Relaxed surfaces of YbPd (Pm-3m)

Miller indices refer to the conventional cell with roughly a = 3.4 Å. A slab's termination, or an adsorbate's site, needn't be the most stable one. Unless it was free, the lattice is the bulk crystal's, which may come from another functional.

A (110) slab (10 Pd and 10 Yb atoms), relaxed in r2SCAN:
20
Lattice="4.895 0 0 0 6.9497 0 0 0 25.0301" pbc="T T F"
Yb 0 0 7.546
Yb 0 3.475 7.546
Pd 2.448 1.737 7.852
Pd 2.448 5.212 7.852
Pd 0 1.737 9.981
Pd 0 5.212 9.981
Yb 2.448 0 10.101
Yb 2.448 3.475 10.101
Yb 0 0 12.515
Pd 2.448 1.737 12.515
Yb 0 3.475 12.515
Pd 2.448 5.212 12.515
Yb 2.448 0 14.929
Yb 2.448 3.475 14.929
Pd 0 1.737 15.05
Pd 0 5.212 15.05
Pd 2.448 1.737 17.178
Pd 2.448 5.212 17.178
Yb 0 0 17.484
Yb 0 3.475 17.484

A (211) slab (16 Pd and 16 Yb atoms), relaxed in r2SCAN:
32
Lattice="7.7397 0 0 1.5479 7.6081 0 0 0 25.138" pbc="T T F"
Yb 0.215 0.161 7.59
Yb 4.859 3.965 7.59
Pd 2.481 2.028 7.912
Pd 7.124 5.832 7.912
Yb 4.592 0.584 8.982
Yb 1.497 4.389 8.982
Pd 6.924 2.487 9.129
Pd 3.828 6.291 9.129
Pd 3.908 3.194 10.332
Pd 8.552 6.998 10.332
Yb 1.56 1.265 10.519
Yb 6.204 5.069 10.519
Pd 8.506 3.782 11.842
Pd 5.411 7.586 11.842
Yb 6.155 1.86 11.86
Yb 3.059 5.664 11.86
Pd 0.781 0.627 13.296
Yb 3.133 2.549 13.278
Pd 5.425 4.431 13.296
Yb 7.777 6.353 13.278
Yb 7.728 3.144 14.619
Yb 4.632 6.948 14.619
Pd 5.38 1.216 14.806
Pd 2.284 5.02 14.806
Pd 2.364 1.922 16.009
Pd 7.008 5.726 16.009
Yb 0.051 0.021 16.156
Yb 4.695 3.825 16.156
Pd 6.807 2.381 17.226
Pd 3.711 6.185 17.226
Yb 4.429 0.444 17.548
Yb 1.333 4.248 17.548

A (221) slab (20 Pd and 20 Yb atoms, net moment 0.4 μB), relaxed in r2SCAN:
40
Lattice="7.764 0 0 -3.0862 9.2909 0 0 0 26.7827" pbc="T T F"
Yb 3.022 1.047 7.704
Pd 4.1 3.656 8.49
Pd 2.263 8.735 8.468
Yb 4.381 6.646 8.632
Yb 6.398 2.028 8.68
Pd 0.837 0.184 9.421
Pd -1.053 4.849 9.524
Yb 1.579 3.416 9.833
Yb 0.073 7.527 9.809
Pd 3.899 1.282 10.397
Pd 2.435 6.032 10.73
Yb 3.155 8.836 11.144
Yb 4.665 4.089 11.211
Pd 5.427 6.978 11.523
Pd -0.668 2.365 11.571
Yb 1.624 0.508 12.167
Yb -0.018 5.209 12.302
Pd 2.274 3.376 12.728
Pd 0.796 7.978 12.736
Yb 4.656 1.528 13.322
Yb 3.156 6.225 13.461
Pd 3.93 9.066 14.046
Pd 5.539 4.377 14.055
Yb 0.066 2.544 14.48
Yb -1.576 7.246 14.615
Pd 0.716 5.388 15.212
Pd 2.385 0.775 15.26
Yb 3.147 3.664 15.572
Yb 1.571 8.208 15.639
Pd 5.377 1.722 16.053
Pd 3.914 6.471 16.385
Yb 6.234 4.338 16.95
Yb -0.025 0.226 16.974
Pd 1.101 2.904 17.259
Pd -0.788 7.57 17.362
Yb 1.414 5.725 18.103
Yb 3.432 1.107 18.151
Pd 3.712 4.097 18.292
Pd 2.463 8.309 18.315
Yb 4.791 6.706 19.079

A (111) slab (12 Pd and 12 Yb atoms), relaxed in r2SCAN:
24
Lattice="4.895 0 0 0 8.5006 0 0 0 27.2459" pbc="T T F"
Pd 0 0.058 8.052
Yb 2.448 1.43 8.509
Yb 0 5.765 8.576
Pd 2.448 7.146 9.625
Pd 0 2.843 9.684
Yb 2.448 4.301 10.626
Yb 0 0.027 10.742
Pd 2.448 1.486 11.56
Pd 0 5.676 11.583
Yb 0 2.871 12.638
Yb 2.448 7.115 12.628
Pd 2.448 4.283 13.555
Pd 0 0.034 13.691
Yb 2.448 1.445 14.608
Yb 0 5.702 14.618
Pd 0 2.83 15.686
Pd 2.448 7.141 15.663
Yb 2.448 4.29 16.504
Yb 0 0.016 16.62
Pd 2.448 1.473 17.562
Pd 0 5.671 17.621
Yb 0 2.887 18.737
Yb 2.448 7.052 18.669
Pd 2.448 4.259 19.194
